Relaxed structures from a DFT study of these cases:
- solid Hf(C13H14Si)(NMe2)2 (C13H14Si has SMILES c1c[cH-]c([Si]2(c3cc[cH-]c3)CCC2)c1); molecular crystal, 2 formula units per primitive cell, hypothetical packing copied from the Zr analogue
- gaseous Hf(C13H14Si)(NMe2)2 (C13H14Si has SMILES c1c[cH-]c([Si]2(c3cc[cH-]c3)CCC2)c1); 2 formula units per primitive cell, hypothetical packing copied from the Zr analogue

They can include metastable forms, forms that only their symmetry keeps from distorting, and reference structures, such as a clean host or a free molecule. Many lattices were held, and may come from another functional.

The crystal (HfSiC17H26N2), relaxed in rev-vdW-DF2 with the lattice free:
{"group": "P-1", "cell": {"a": 7.947, "b": 8.232, "c": 14.371, "alpha": 94.72, "beta": 97.93, "gamma": 114.0}, "sites": [["C", "2i", 0.1061, 0.3265, 0.4912], ["C", "2i", 0.1262, 0.5916, 0.2618], ["C", "2i", 0.1792, 0.7631, 0.3143], ["C", "2i", 0.1899, 0.9875, 0.1407], ["C", "2i", 0.1971, 0.4447, 0.0561], ["C", "2i", 0.2051, 0.1991, 0.4748], ["C", "2i", 0.2315, 0.9945, 0.7069], ["C", "2i", 0.2358, 0.9718, 0.8041], ["C", "2i", 0.2529, 0.4735, 0.5734], ["C", "2i", 0.2579, 0.1752, 0.6989], ["C", "2i", 0.2665, 0.5307, 0.2917], ["C", "2i", 0.2687, 0.1369, 0.8575], ["C", "2i", 0.2852, 0.2631, 0.7937], ["C", "2i", 0.3401, 0.719, 0.9981], ["C", "2i", 0.3535, 0.81, 0.3758], ["C", "2i", 0.4074, 0.664, 0.3646], ["C", "2i", 0.4804, 0.2081, 0.2265], ["H", "2i", 0.001, 0.5201, 0.207], ["H", "2i", 0.0259, 0.7454, 0.4835], ["H", "2i", 0.0735, 0.3818, 0.4274], ["H", "2i", 0.0785, 0.4055, 0.9953], ["H", "2i", 0.1016, 0.8456, 0.3073], ["H", "2i", 0.1068, 0.8449, 0.1101], ["H", "2i", 0.1129, 0.0552, 0.4534], ["H", "2i", 0.1163, 0.0233, 0.1937], ["H", "2i", 0.1415, 0.3764, 0.115], ["H", "2i", 0.1884, 0.0692, 0.0829], ["H", "2i", 0.1925, 0.5248, 0.6267], ["H", "2i", 0.2093, 0.8912, 0.648], ["H", "2i", 0.2117, 0.6768, 0.9427], ["H", "2i", 0.2183, 0.8493, 0.8333], ["H", "2i", 0.2653, 0.4025, 0.2648], ["H", "2i", 0.2797, 0.1624, 0.9341], ["H", "2i", 0.2935, 0.3889, 0.0329], ["H", "2i", 0.2958, 0.2434, 0.4216], ["H", "2i", 0.3145, 0.4042, 0.8138], ["H", "2i", 0.3506, 0.5875, 0.5447], ["H", "2i", 0.3703, 0.754, 0.7472], ["H", "2i", 0.405, 0.867, 0.0136], ["H", "2i", 0.4208, 0.2366, 0.2884], ["H", "2i", 0.4336, 0.9378, 0.4232], ["H", "2i", 0.4378, 0.676, 0.9658], ["H", "2i", 0.4694, 0.3002, 0.176], ["Hf", "2i", 0.432, 0.8018, 0.2126], ["N", "2i", 0.2918, 0.6387, 0.0827], ["N", "2i", 0.3814, 0.0218, 0.1822], ["Si", "2i", 0.3429, 0.299, 0.5993]]}

A free molecule (17 C, 26 H, 1 Hf, 2 N and 1 Si atoms), relaxed in rev-vdW-DF2:
47
pbc="F F F"
H 2.385 -0.146 2.567
H 1.785 1.241 3.506
H 3.326 1.371 2.623
H 2.505 3.346 1.525
H 0.944 3.224 2.378
H 0.987 3.298 0.587
H -0.916 1.964 -2.675
H 0.531 1.745 -3.689
H 0.236 3.311 -2.894
H 2.901 1.814 -0.901
H 2.425 3.204 -1.916
H 2.74 1.622 -2.677
H -3.876 -4.645 0.303
H -4.27 -2.926 0.52
H -3.343 -2.727 -1.768
H -2.22 -4.086 -1.471
H -1.703 -4.341 1.481
H -2.619 -3.083 2.361
H 3.326 -0.882 0.614
H 2.77 -0.658 -2.001
H -1.261 2.476 1.9
H -1.786 2.768 -0.714
H 1.182 -1.996 1.838
H 0.279 -1.591 -2.415
H -1.354 -0.15 2.488
H -2.249 0.312 -1.76
N 1.594 1.435 1.396
N 0.898 1.768 -1.595
C 2.3 0.947 2.565
C 1.495 2.887 1.472
C 0.15 2.212 -2.754
C 2.303 2.109 -1.777
C -3.449 -3.63 0.316
C -2.72 -3.219 -1.01
C -2.304 -3.424 1.367
C 2.402 -1.193 0.133
C 2.114 -1.079 -1.243
C -1.499 1.675 1.204
C -1.77 1.826 -0.172
C 1.271 -1.775 0.775
C 0.801 -1.575 -1.457
C -1.554 0.29 1.51
C -2.009 0.532 -0.72
C 0.276 -2.05 -0.215
C -1.909 -0.434 0.329
Si -1.548 -2.248 0.102
Hf 0.434 0.481 -0.035
